Relaxed structures from a DFT study of the aqueous cleavage of the Si-Si bond of SiH2(OH)-Si(SiH3)(GeH3)2 (a cluster model of SiGe) by water; 3 further explicit waters

They can include metastable forms and fragments. Learned potentials proposed many of the starting structures.

The reactants' complex (2 Ge, 20 H, 5 O and 3 Si atoms, singlet), relaxed in B3LYP-D4 in a continuum of water:
30
pbc="F F F"
O -0.944 2.048 0.638
Si 0.153 1.518 1.771
Si 1.022 -0.592 1.238
Si 2.74 -1.101 2.748
Ge 1.922 -0.57 -0.982
Ge -0.662 -2.292 1.425
O -2.996 0.445 0.165
O 0.096 2.716 -1.83
O -2.17 -0.901 -2.034
O -1.245 1.126 -3.607
H -1.737 1.456 0.463
H 1.236 2.534 1.781
H -0.471 1.481 3.123
H 3.314 -2.438 2.44
H 3.835 -0.096 2.676
H 2.226 -1.127 4.144
H 0.809 -0.758 -2.032
H 2.95 -1.708 -1.163
H 2.634 0.77 -1.27
H -1.111 -2.787 0.035
H -0.118 -3.507 2.208
H -1.905 -1.763 2.173
H -0.601 0.819 -4.264
H -1.806 -0.197 -2.63
H 1.017 2.415 -1.785
H -0.28 2.497 -0.944
H -2.72 -0.088 -0.628
H -1.395 -1.412 -1.752
H -3.066 -0.198 0.888
H -0.727 1.707 -2.993

The products' complex (2 Ge, 20 H, 5 O and 3 Si atoms, singlet), relaxed in B3LYP-D4 in a continuum of water:
30
pbc="F F F"
O 1.855 -0.264 -1.759
Si 3.067 -0.567 -0.66
Si -1.397 -0.797 0.69
Si -3.256 -0.984 2.103
Ge -2.108 -0.067 -1.476
Ge -0.303 -2.915 0.493
O 0.039 3.067 0.269
O 2.568 -0.495 0.894
O 1.83 1.849 1.918
O 0.794 2.253 -2.224
H 1.122 -0.897 -1.834
H 3.596 -1.932 -0.859
H 4.063 0.483 -0.966
H -3.967 0.317 2.228
H -2.855 -1.428 3.465
H -4.208 -1.984 1.549
H -1.034 -0.354 -2.546
H -2.416 1.445 -1.487
H -3.392 -0.82 -1.885
H 0.425 -3.3 1.797
H 0.732 -2.903 -0.652
H -1.339 -4.014 0.176
H -0.848 2.712 0.436
H 0.264 2.768 -0.649
H 2.291 0.388 1.274
H 1.179 2.309 1.325
H 2.575 2.462 2.004
H -0.452 0.197 1.259
H 0.011 2.123 -2.78
H 1.165 1.35 -2.1

An intermediate (2 Ge, 20 H, 5 O and 3 Si atoms, singlet), relaxed in B3LYP-D4 in a continuum of water:
30
pbc="F F F"
O -0.805 -2.06 -0.944
Si 0.924 -1.514 -1.001
Si 0.372 0.769 -1.346
Si 2.043 1.887 -2.546
Ge 0.264 1.862 0.783
Ge -1.733 1.225 -2.394
O 1.032 -2.184 0.607
O 0.168 -0.081 4.106
O -2.48 -1.108 0.838
O -0.683 -1.893 2.442
H -1.199 -2.008 -1.827
H 1.172 -2.314 -2.25
H 2.429 -1.118 -0.876
H 1.69 3.313 -2.791
H 2.275 1.257 -3.877
H 3.343 1.871 -1.818
H 1.437 1.437 1.701
H -1.044 1.512 1.531
H 0.321 3.404 0.669
H -1.908 2.716 -2.772
H -1.906 0.409 -3.698
H -2.916 0.853 -1.47
H 0.047 -2.036 1.714
H 1.919 -2.054 0.974
H 0.756 -0.452 4.784
H -1.895 -1.424 0.078
H -1.486 -1.513 1.909
H 0.712 0.568 3.629
H -0.349 -1.183 3.085
H -2.5 -0.141 0.759

An intermediate (2 Ge, 20 H, 5 O and 3 Si atoms, singlet), relaxed in B3LYP-D4 in a continuum of water:
30
pbc="F F F"
O 1.439 1.322 -1.125
Si 1.216 0.865 0.63
Si -0.726 -0.271 1.351
Si -1.823 0.991 2.989
Ge -2.207 -0.316 -0.533
Ge -0.515 -2.517 2.15
O -0.187 3.086 -2.172
O 1.862 -0.305 -3.085
O 1.164 -2.428 -1.562
O 2.052 -0.656 0.256
H 0.842 2.046 -1.497
H 2.266 1.311 1.602
H 0.448 2.203 0.695
H -0.998 1.119 4.223
H -2.124 2.367 2.507
H -3.115 0.362 3.382
H -2.348 1.089 -1.166
H -1.688 -1.264 -1.639
H -3.63 -0.789 -0.156
H 0.519 -2.601 3.297
H -1.851 -3.067 2.703
H -0.048 -3.483 1.039
H -0.171 3.947 -1.724
H -1.079 2.738 -2.002
H 2.794 -0.391 -3.338
H 1.664 0.661 -1.871
H 1.617 -1.175 -2.672
H 0.196 -2.453 -1.509
H 1.443 -1.834 -0.812
H 2.992 -0.558 0.035

An intermediate (2 Ge, 20 H, 5 O and 3 Si atoms, singlet), relaxed in B3LYP-D4 in a continuum of water:
30
pbc="F F F"
O -2.06 -0.201 1.779
Si -1.617 1.24 2.463
Si 1.101 -0.798 -0.951
Si 2.692 -1.931 -2.263
Ge 0.793 -2.536 0.691
Ge 2.673 0.536 0.299
O -1.269 3.052 -0.983
O -0.587 2.115 1.508
O -3.383 -0.31 -0.63
O -1.508 0.729 -2.03
H -1.426 -0.943 1.809
H -2.852 2.034 2.544
H -0.969 0.979 3.766
H 2.081 -3.056 -3.037
H 3.308 -1.034 -3.29
H 3.848 -2.541 -1.532
H -0.059 -2.074 1.917
H 0.017 -3.764 0.138
H 2.076 -3.127 1.346
H 2.012 1.309 1.487
H 3.861 -0.209 0.975
H 3.329 1.66 -0.552
H -1.406 1.686 -1.66
H -0.983 2.817 -0.068
H -0.544 3.576 -1.357
H 0.355 1.859 1.477
H -2.97 -0.347 0.265
H -3.577 -1.23 -0.868
H -2.284 0.291 -1.51
H -0.65 0.218 -1.736
